Relaxed structures from a DFT study of the aqueous equilibrium [Hf(OH)2(H2O)6]²⁺ + H2O2 ⇌ [Hf(HO2)(OH)(H2O)5]²⁺ + 2 H2O; ligand, in any protonation state: peroxide

They can include metastable forms and fragments. Learned potentials proposed many of the starting structures.

A dissolved species (12 H, 1 Hf and 8 O atoms, charge +2, singlet), relaxed in B3LYP-D4 in a continuum of water:
21
pbc="F F F"
Hf 0.017 -0.049 0.052
O 1.013 -1.718 -1.217
O -0.386 -1.393 -1.492
O 2.102 -0.007 0.939
O -1.382 1.194 -1.265
O 1.245 1.207 -1.355
O -0.368 1.38 1.371
O -2.079 -0.766 0.635
O 0.185 -1.739 1.525
H -1.927 0.727 -1.92
H 2.394 0.814 1.369
H 0.78 1.887 -1.872
H 0.942 -1.761 2.135
H -2.602 -1.227 -0.043
H -1.159 1.891 1.586
H 2.855 -0.338 0.421
H -0.608 -2.002 2.02
H 1.496 -1.371 -1.992
H -1.972 1.814 -0.805
H 2.119 1.559 -1.119
H -2.666 -0.099 1.029

A dissolved species (14 H, 1 Hf and 9 O atoms, charge +2, singlet), relaxed in B3LYP-D4 in a continuum of water:
24
pbc="F F F"
Hf 0.165 -0.095 -0.039
O -1.25 -1.844 -2.099
O -0.837 -0.487 -1.826
O 0.316 -0.606 2.227
O 1.925 0.415 -1.453
O -1.401 -1.664 0.476
O 1.404 -1.668 -0.059
O 1.376 1.595 0.92
O -0.241 1.911 -1.213
O -1.532 0.97 1.072
H -2.045 -1.708 -2.644
H 1.186 -0.905 2.54
H -0.012 0.03 2.884
H 1.709 0.944 -2.238
H 2.402 -0.373 -1.761
H -1.604 -2.125 -0.373
H -1.141 -2.34 1.122
H 1.233 -2.44 0.5
H 2.195 1.864 0.47
H 1.567 1.582 1.872
H -0.169 2.748 -0.725
H -1.066 1.957 -1.722
H -2.295 0.427 1.333
H -1.884 1.81 0.735

A dissolved species (10 H, 1 Hf and 7 O atoms, charge +2, singlet), relaxed in B3LYP-D4 in a continuum of water:
18
pbc="F F F"
Hf 0.14 -0.51 0.061
O 2.243 -1.089 -0.386
O 1.269 -1.368 -1.443
O -1.619 0.596 0.905
O -1.343 -0.774 -1.566
O 0.526 1.507 -0.88
O -0.359 -2.05 1.094
O 1.17 0.505 1.744
H -0.676 -2.745 1.678
H 2.081 0.833 1.66
H -1.089 -0.87 -2.499
H 0.196 1.725 -1.768
H -1.982 1.383 0.463
H -2.219 -0.352 -1.54
H 0.549 2.333 -0.37
H -2.369 0.104 1.28
H 0.685 1.132 2.308
H 2.794 -0.36 -0.74

A dissolved species (12 H, 1 Hf and 8 O atoms, charge +2, singlet), relaxed in B3LYP-D4 in a continuum of water:
21
pbc="F F F"
Hf -0.016 -0.012 -0.078
O 2.037 -0.936 -0.64
O 2.02 0.441 -0.147
O 0.345 -1.344 1.703
O -0.072 2.141 -0.856
O -1.945 0.309 0.246
O -0.695 -2.072 -0.72
O -0.104 -0.047 -2.324
O 0.22 1.272 1.807
H 2.436 -1.447 0.092
H -0.014 -2.244 1.768
H 0.307 -0.942 2.587
H -0.806 2.692 -0.537
H 0.735 2.675 -0.763
H -2.45 1.062 0.579
H -1.523 -2.415 -0.342
H -0.063 -2.811 -0.738
H -0.578 -0.77 -2.768
H -0.323 0.78 -2.785
H 1.02 1.819 1.883
H -0.53 1.849 2.032

A dissolved species (12 H, 1 Hf and 8 O atoms, charge +2, singlet), relaxed in B3LYP-D4 in a continuum of water:
21
pbc="F F F"
Hf 0.309 -0.321 -0.141
O 1.011 -1.787 -1.328
O 2.064 -1.287 -0.392
O 1.215 1.534 -1.039
O -1.211 1.174 0.719
O -0.8 0.312 -2.066
O -1.61 -1.604 -0.244
O 1.595 0.643 1.491
O -0.026 -1.411 1.78
H 1.082 1.675 -1.992
H 2.132 1.779 -0.831
H -1.49 1.078 1.645
H -1.074 2.124 0.57
H -0.937 -0.409 -2.703
H -1.666 0.74 -1.954
H -2.453 -1.123 -0.297
H -1.625 -2.254 -0.966
H 2.561 0.598 1.394
H 1.384 1.553 1.759
H -0.851 -1.881 1.984
H 0.391 -1.13 2.611

A dissolved species (14 H, 1 Hf and 9 O atoms, charge +2, singlet), relaxed in B3LYP-D4 in a continuum of water:
24
pbc="F F F"
Hf 0.108 0.036 -0.016
O 2.273 -1.481 -1.593
O 1.467 -1.514 -0.397
O 1.456 0.324 1.835
O -1.258 0.75 1.68
O -1.325 1.604 -0.987
O 1.35 1.561 -0.391
O 0.128 -0.222 -2.277
O -1.847 -1.013 -0.56
O -0.25 -1.782 1.435
H 1.21 0.018 2.723
H 1.838 1.211 1.932
H -2.115 1.156 1.469
H -0.882 1.261 2.417
H -2.285 1.482 -0.904
H -1.146 2.524 -0.728
H 1.302 2.051 -1.223
H 3.007 -0.883 -1.355
H 0.052 0.59 -2.804
H 1.001 -0.634 -2.485
H -1.989 -1.862 -0.107
H -2.04 -1.155 -1.501
H 0.479 -2.422 1.492
H -0.535 -1.6 2.347

A dissolved species (10 H, 1 Hf and 7 O atoms, charge +2, singlet), relaxed in B3LYP-D4 in a continuum of water:
18
pbc="F F F"
Hf -0.542 -0.176 -0.023
O -2.531 0.061 -0.03
O -2.145 -1.369 -0.178
O 0.447 -2.138 -0.206
O -0.27 -0.309 2.149
O -0.229 0.119 -2.177
O -0.678 2.014 0.206
O 1.69 0.389 0.038
H 0.209 -1.034 2.585
H 1.407 -2.287 -0.19
H 0.259 -0.521 -2.723
H -1.499 2.531 0.235
H 2.089 0.878 -0.701
H -0.107 0.999 -2.574
H 2.072 0.755 0.853
H -0.248 0.464 2.737
H -0.001 -2.998 -0.274
H 0.076 2.623 0.273

A dissolved species (12 H, 1 Hf and 8 O atoms, charge +2, singlet), relaxed in B3LYP-D4 in a continuum of water:
21
pbc="F F F"
Hf -0.275 -0.32 -0.302
O -0.733 -1.917 -1.446
O -1.704 -0.797 -1.64
O -0.444 -1.622 1.536
O 1.158 0.426 -1.85
O -0.856 1.805 -0.992
O 1.614 -1.594 -0.07
O 0.906 1.021 1.146
O -2.057 0.305 1.007
H -0.997 -1.433 2.311
H 0.309 -2.164 1.821
H 2.061 0.09 -1.971
H 1.14 1.359 -2.118
H -0.951 2.479 -0.299
H -1.654 1.869 -1.544
H 2.432 -1.162 0.228
H 1.858 -2.173 -0.812
H 1.6 1.603 0.792
H 1.27 0.616 1.951
H -1.871 0.922 1.736
H -2.806 0.687 0.519

A dissolved species with 12 outer waters (36 H, 1 Hf and 20 O atoms, charge +2, singlet), relaxed in B3LYP-D4 in a continuum of water:
57
pbc="F F F"
Hf -0.016 -0.19 -0.502
O 1.973 -1.204 -0.883
O 2.057 0.184 -0.424
O -0.034 -1.409 1.333
O 0.023 1.908 -1.347
O -2.059 0.143 -0.471
O -0.688 -2.257 -1.127
O 0.092 -0.309 -2.74
O 0.009 1.173 1.313
H 2.401 -1.748 -0.133
H 0.185 -2.379 1.351
H 0.313 -1.028 2.179
H -0.707 2.522 -1.086
H 0.869 2.425 -1.235
H -2.501 0.627 -1.199
H -1.58 -2.512 -0.779
H -0.108 -3.057 -1.14
H -0.107 -1.198 -3.075
H -0.408 0.343 -3.326
H 0.724 1.845 1.445
H -0.855 1.587 1.546
O 3.161 -2.544 1.007
H 3.366 -1.841 1.65
H 2.439 -3.078 1.407
O 1.056 -0.574 3.677
H 1.194 -1.285 4.323
H 0.593 0.128 4.162
O -1.305 1.27 -4.297
H -2.042 1.56 -3.702
H -0.839 2.084 -4.543
O -2.582 1.932 1.441
H -3.258 1.741 2.108
H -2.578 1.173 0.794
O 0.831 -4.517 -1.172
H 0.405 -5.278 -1.598
H 1.716 -4.46 -1.569
O -2.06 3.558 -0.674
H -1.977 4.519 -0.589
H -2.352 3.214 0.202
O -3.211 1.842 -2.451
H -2.948 2.613 -1.896
H -4.154 1.953 -2.645
O 0.82 -3.933 1.494
H 0.787 -4.348 0.601
H 0.471 -4.583 2.123
O -3.218 -2.275 -0.194
H -3.314 -2.499 0.744
H -2.947 -1.318 -0.209
O 2.266 3.314 -0.955
H 2.32 3.245 0.028
H 2.155 4.258 -1.141
O 2.16 2.783 1.735
H 2.188 3.422 2.463
H 2.72 2.017 2.009
O 3.224 0.265 2.085
H 2.821 0.194 1.186
H 2.509 -0.017 2.695

A dissolved species with 12 outer waters (36 H, 1 Hf and 20 O atoms, charge +2, singlet), relaxed in B3LYP-D4 in a continuum of water:
57
pbc="F F F"
Hf 0.248 0.165 0.079
O 2.216 -0.925 -0.262
O 2.262 0.181 0.689
O -0.039 -1.434 1.656
O 0.595 2.37 -0.291
O -1.774 0.607 0.195
O -0.577 -1.65 -0.972
O 0.546 0.403 -2.096
O 0.2 1.264 2.174
H 2.281 -1.763 0.287
H 0.531 -2.228 1.503
H 0.083 -1.195 2.616
H -0.212 2.955 -0.441
H 1.125 2.816 0.419
H -2.374 -0.14 0.352
H -1.363 -2.038 -0.514
H 0.012 -2.413 -1.218
H -0.235 0.284 -2.716
H 1.082 1.167 -2.434
H 0.943 1.91 2.249
H -0.619 1.815 2.255
O -1.539 0.287 -3.71
H -2.145 0.841 -3.158
H -1.958 -0.586 -3.753
O -2.859 1.874 -1.923
H -2.522 1.368 -1.133
H -3.826 1.846 -1.861
O 1.832 -3.25 0.918
H 1.554 -3.687 0.074
H 2.414 -3.862 1.392
O 2.099 3.187 1.796
H 2.173 4.081 2.162
H 3.005 2.906 1.509
O 0.855 -3.865 -1.51
H 0.214 -4.61 -1.646
H 1.462 -3.886 -2.266
O -2.615 -2.262 0.695
H -1.947 -2.221 1.405
H -3.083 -3.102 0.816
O -2.139 2.636 1.869
H -2.897 2.589 2.47
H -2.219 1.859 1.249
O 0.347 -0.63 4.184
H 0.291 0.259 3.773
H -0.432 -0.695 4.759
O -1.525 3.931 -0.577
H -1.875 3.753 0.32
H -2.088 3.375 -1.161
O 4.271 1.995 0.704
H 4.978 1.688 1.291
H 3.655 1.227 0.613
O -0.952 -5.867 -1.824
H -1.841 -5.521 -2.005
H -1.058 -6.397 -1.017
O 2.053 2.554 -2.714
H 1.682 2.888 -1.874
H 1.705 3.148 -3.398

A dissolved species with 12 outer waters (34 H, 1 Hf and 19 O atoms, charge +2, singlet), relaxed in B3LYP-D4 in a continuum of water:
54
pbc="F F F"
Hf 0.15 -1.219 0.768
O 2.26 -1.889 0.742
O 1.489 -2.257 -0.446
O -1.742 -0.116 1.308
O -1.09 -1.735 -0.964
O 0.565 0.709 -0.234
O -0.51 -2.685 1.896
O 0.974 -0.113 2.505
H -1.128 -2.896 2.605
H 1.815 0.413 2.369
H -0.76 -1.593 -1.901
H 0.131 0.94 -1.102
H -2.102 0.472 0.587
H -2.076 -1.6 -0.978
H 0.62 1.552 0.293
H -2.507 -0.707 1.57
H 0.347 0.52 2.935
H 2.939 -1.176 0.424
O -3.741 -1.253 -1.002
H -4.255 -1.497 -1.787
H -3.634 -0.273 -1.026
O -0.733 1.273 -2.5
H -0.602 0.426 -3.001
H -0.419 1.99 -3.071
O 0.73 2.918 1.285
H 0.483 3.782 0.922
H 0.095 2.726 2.012
O 4.598 2.401 4.062
H 4.17 2.354 4.932
H 4.875 3.328 3.978
O 3.005 1.534 2.014
H 3.559 1.882 2.757
H 2.376 2.245 1.763
O -2.807 1.287 -0.729
H -2.124 1.407 -1.433
H -3.238 2.146 -0.608
O -1.117 -2.687 -5.522
H -1.577 -3.497 -5.247
H -1.752 -2.229 -6.096
O -0.225 -1.195 -3.4
H -0.55 -1.726 -4.167
H 0.759 -1.294 -3.362
O 3.947 -0.083 0.085
H 3.68 0.619 0.735
H 3.765 0.291 -0.792
O -3.832 -1.713 1.708
H -4.032 -1.668 0.745
H -4.593 -1.306 2.148
O -0.88 1.743 3.185
H -1.323 1.947 4.022
H -1.496 1.187 2.662
O 2.44 -1.439 -2.879
H 2.215 -1.681 -1.948
H 2.854 -0.565 -2.821

A dissolved species with 12 outer waters (34 H, 1 Hf and 19 O atoms, charge +2, singlet), relaxed in B3LYP-D4 in a continuum of water:
54
pbc="F F F"
Hf 0.472 -1.909 0.253
O 2.518 -2.777 0.446
O 1.746 -3.208 -0.723
O -1.293 -0.613 0.422
O -0.67 -2.491 -1.553
O 1.326 -0.275 -1.083
O -0.38 -3.191 1.532
O 1.27 -0.622 1.809
H -0.432 -4.155 1.459
H 2.259 -0.511 1.951
H -0.263 -2.141 -2.385
H 1.056 -0.361 -2.034
H -1.471 0.147 -0.208
H -1.645 -2.264 -1.636
H 1.156 0.672 -0.796
H -1.627 -0.325 1.316
H 0.843 0.246 2.055
H 3.219 -2.159 0.059
O -1.698 1.49 -1.127
H -2.4 2.047 -0.71
H -0.835 1.923 -0.922
O -2.117 0.298 -3.485
H -1.988 0.875 -2.686
H -2.534 0.851 -4.163
O 2.52 4.229 -0.746
H 2.084 5.093 -0.825
H 2.989 4.116 -1.588
O 0.104 1.699 2.417
H 0.456 2.15 3.199
H -0.77 1.323 2.681
O 0.318 -0.897 -3.508
H 0.768 -1.012 -4.358
H -0.53 -0.418 -3.687
O 0.774 2.175 -0.252
H 0.597 2.144 0.713
H 1.391 2.928 -0.419
O -1.376 -2.207 3.878
H -0.984 -2.606 3.059
H -0.647 -2.165 4.515
O 4.013 -0.891 -0.595
H 3.205 -0.501 -0.994
H 4.645 -1.035 -1.316
O -3.178 -1.833 -2.087
H -2.954 -1.052 -2.647
H -3.678 -1.472 -1.338
O 3.875 -0.303 2.105
H 4.154 -0.368 1.166
H 4.104 0.598 2.381
O -2.089 0.166 2.851
H -1.876 -0.675 3.345
H -3.027 0.354 3.004
O -3.692 2.969 0.037
H -4.345 2.398 0.473
H -3.367 3.547 0.745

A dissolved species (14 H, 1 Hf and 8 O atoms, charge +2, singlet), relaxed in B3LYP-D4 in a continuum of water:
23
pbc="F F F"
Hf 0.301 0.205 -0.026
O 1.062 -0.061 2.148
O 2.249 -0.129 -0.393
O -1.589 1.326 -0.919
O -0.562 -1.089 -1.734
O -1.561 -0.503 1.121
O 0.535 -2.095 0.527
O 0.324 2.078 0.706
O 0.814 1.211 -2.046
H 0.606 0.449 2.837
H 1.095 -0.981 2.458
H 2.79 -0.632 0.232
H -1.873 2.09 -0.391
H -2.392 0.824 -1.136
H -0.897 -0.661 -2.539
H -1.191 -1.796 -1.514
H -2.278 0.14 1.252
H -1.446 -0.958 1.971
H 1.175 -2.561 -0.035
H -0.252 -2.663 0.56
H 1.02 2.361 1.316
H 1.756 1.431 -2.133
H 0.314 2.014 -2.264
